Relaxed crystal structures

Tl2P2S6 (Immm), relaxed in r2SCANh:
{"group": "Immm", "cell": {"a": 6.995, "b": 8.1, "c": 9.064}, "sites": [["Tl", "4g", 0, 0.2584, 0], ["P", "4i", 0, 0, 0.3378], ["S", "4h", 0, 0.1912, 0.5], ["S", "8m", 0.2394, 0, 0.223]]}

Zn2P2S6 (C2/m), relaxed in r2SCANh:
{"group": "C2/m", "cell": {"a": 5.968, "b": 10.339, "c": 7.013, "beta": 106.35}, "sites": [["Zn", "4g", 0, 0.333, 0], ["P", "4i", 0.0543, 0, 0.1625], ["S", "4i", 0.75, 0, 0.2371], ["S", "8j", 0.2434, 0.1644, 0.237]]}

Zn2P2S6 (C2/m), relaxed in PBEsol:
{"group": "C2/m", "cell": {"a": 5.908, "b": 10.237, "c": 6.903, "beta": 106.36}, "sites": [["Zn", "4g", 0, 0.333, 0], ["P", "4i", 0.0552, 0, 0.1657], ["S", "4i", 0.7456, 0, 0.2411], ["S", "8j", 0.2469, 0.1671, 0.241]]}

AlSiS3 (C2/m), relaxed in r2SCANh:
{"group": "C2/m", "cell": {"a": 5.946, "b": 10.304, "c": 6.865, "beta": 107.73}, "sites": [["Al", "4g", 0, 0.3326, 0], ["Si", "4i", 0.0604, 0, 0.1686], ["S", "4i", 0.7314, 0, 0.2346], ["S", "8j", 0.2589, 0.176, 0.2334]]}

YBS3 (P21), relaxed in r2SCANh:
{"group": "P2_1", "cell": {"a": 4.029, "b": 10.616, "c": 5.421, "beta": 81.47}, "sites": [["Y", "2a", 0.3919, 0.006, 0.7072], ["B", "2a", 0.1075, 0.1909, 0.3588], ["S", "2a", 0.3258, 0.0523, 0.2225], ["S", "2a", 0.1321, 0.3395, 0.1887], ["S", "2a", 0.9003, 0.1834, 0.6804]]}

LaBS3 (P21), relaxed in r2SCANh:
{"group": "P2_1", "cell": {"a": 4.436, "b": 8.841, "c": 5.887, "beta": 113.04}, "sites": [["La", "2a", 0.2652, 0.006, 0.5516], ["B", "2a", 0.1965, 0.1832, 0.0459], ["S", "2a", 0.4874, 0.03, 0.1179], ["S", "2a", 0.1752, 0.2986, 0.2955], ["S", "2a", 0.8952, 0.207, 0.7329]]}

ScBS3 (P21), relaxed in r2SCANh:
{"group": "P2_1", "cell": {"a": 3.788, "b": 10.394, "c": 5.195, "beta": 83.53}, "sites": [["Sc", "2a", 0.3852, 0.01, 0.7157], ["B", "2a", 0.1089, 0.1916, 0.3698], ["S", "2a", 0.3388, 0.0517, 0.2304], ["S", "2a", 0.1297, 0.3474, 0.2069], ["S", "2a", 0.8982, 0.1801, 0.7017]]}

YBS3 (P21), relaxed in r2SCANh:
{"group": "P2_1", "cell": {"a": 4.072, "b": 8.626, "c": 5.847, "beta": 112.28}, "sites": [["Y", "2a", 0.2575, 0.006, 0.5323], ["B", "2a", 0.2083, 0.1807, 0.054], ["S", "2a", 0.5086, 0.0183, 0.137], ["S", "2a", 0.1771, 0.3006, 0.301], ["S", "2a", 0.9081, 0.2029, 0.735]]}

Zn2P2S6 (R-3), relaxed in r2SCANh:
{"group": "R-3", "cell": {"a": 5.968, "c": 20.179}, "sites": [["Zn", "6c", 0, 0, 0.1667], ["P", "6c", 0, 0, 0.4458], ["S", "18f", 0.333, 0.9955, 0.0876]]}

BPS3 (R-3), relaxed in r2SCANh:
{"group": "R-3", "cell": {"a": 5.678, "c": 21.759}, "sites": [["B", "6c", 0, 0, 0.38], ["P", "6c", 0, 0, 0.2908], ["S", "18f", 0.3476, 0.9854, 0.0806]]}

BPS3 (R3), relaxed in r2SCANh:
{"group": "R3", "cell": {"a": 5.686, "c": 21.697}, "sites": [["B", "3a", 0, 0, 0.3743], ["B", "3a", 0, 0, 0.2957], ["P", "3a", 0, 0, 0.7188], ["P", "3a", 0, 0, 0.6176], ["S", "9b", 0.3439, 0.979, 0.0822], ["S", "9b", 0.0213, 0.6562, 0.921]]}

GaBS3 (Cc), relaxed in r2SCANh:
{"group": "Cc", "cell": {"a": 10.471, "b": 5.955, "c": 6.5, "beta": 120.18}, "sites": [["B", "4a", 0.042, 0.4185, 0.125], ["Ga", "4a", 0.2072, 0.9332, 0.1095], ["S", "4a", 1.0031, 0.1203, 0.0311], ["S", "4a", 0.3659, 0.0998, 0.0152], ["S", "4a", 0.6573, 0.0586, 0.9909]]}

CuPS3 (C2221), relaxed in r2SCANh:
{"group": "C222_1", "cell": {"a": 13.535, "b": 5.652, "c": 5.2}, "sites": [["Cu", "4a", 0.752, 0, 0], ["P", "4a", 0.0837, 0, 0], ["S", "4b", 0, 0.7809, 0.25], ["S", "8c", 0.1567, 0.233, 0.2212]]}
